Relaxed point defects in PtO2 (Pnnm)

Each is one defect in a periodic cell, named by the atoms that it adds and removes. Nearby atoms may have rearranged, and its site needn't be the most stable one. Unless it was free, the lattice is the bulk crystal's, which may come from another functional.

One interstitial Cu atom (CuO48Pt24, net moment 0.7 μB), relaxed in r2SCAN with the lattice free:
73
Lattice="-9.1674 0.0052 0.0001 0.0001 0 -9.4964 -4.5786 -9.0457 0" pbc="T T T"
Pt -4.581 -8.989 -9.483
Pt -9.169 -4.575 -9.483
O -3.425 -2.923 -9.48
O -5.747 -1.596 -9.48
O -10.246 -8.381 -7.914
O -5.669 -8.386 -7.914
Pt -11.459 -6.779 -7.913
Pt -6.875 -6.782 -7.919
O -8.082 -5.178 -7.914
O -3.504 -5.183 -7.914
O -10.246 -3.866 -7.917
O -5.663 -3.879 -7.919
Pt -6.859 -2.252 -7.915
Pt -2.313 -2.265 -7.915
O -8.094 -0.646 -7.917
O -3.509 -0.638 -7.919
Pt -9.165 -9.031 -6.342
O -12.538 -7.435 -6.342
O -7.96 -7.418 -6.342
O -10.38 -6.123 -6.342
O -5.79 -6.146 -6.342
Pt -9.166 -4.517 -6.342
Pt -4.585 -4.533 -6.342
O -7.947 -2.906 -6.342
O -3.385 -2.925 -6.342
O -5.787 -1.593 -6.342
O -1.225 -1.612 -6.342
Pt -0.006 -0.001 -6.342
O -10.246 -8.381 -4.77
O -5.669 -8.385 -4.77
Pt -11.459 -6.779 -4.772
Pt -6.875 -6.782 -4.765
O -8.082 -5.178 -4.77
O -3.504 -5.182 -4.77
O -10.245 -3.866 -4.767
O -5.663 -3.88 -4.766
Pt -6.859 -2.252 -4.769
Pt -2.313 -2.265 -4.769
O -8.094 -0.647 -4.768
O -3.509 -0.638 -4.766
Pt -9.17 -9.011 -3.188
Pt -4.581 -8.989 -3.201
O -12.527 -7.419 -3.188
O -7.961 -7.409 -3.181
O -5.79 -6.155 -3.181
O -10.391 -6.139 -3.188
Pt -9.169 -4.575 -3.201
Pt -4.581 -4.552 -3.188
O -7.874 -2.97 -3.176
O -3.426 -2.922 -3.205
O -5.748 -1.595 -3.204
O -1.298 -1.547 -3.177
O -10.256 -8.382 -1.594
O -5.639 -8.354 -1.594
Pt -11.459 -6.779 -1.594
Pt -6.875 -6.782 -1.594
O -8.111 -5.209 -1.594
O -3.495 -5.181 -1.594
O -5.624 -3.915 -1.594
O -10.259 -3.848 -1.594
Cu -9.17 -2.256 -1.595
Pt -6.716 -2.279 -1.594
Pt -2.457 -2.239 -1.594
O -8.08 -0.665 -1.594
O -3.548 -0.602 -1.594
Pt -9.17 -9.011 0
O -12.527 -7.419 0
O -7.961 -7.409 -0.007
O -5.79 -6.155 -0.007
O -10.391 -6.139 0
Pt -4.581 -4.552 0
O -7.874 -2.97 -0.012
O -1.297 -1.548 -0.011
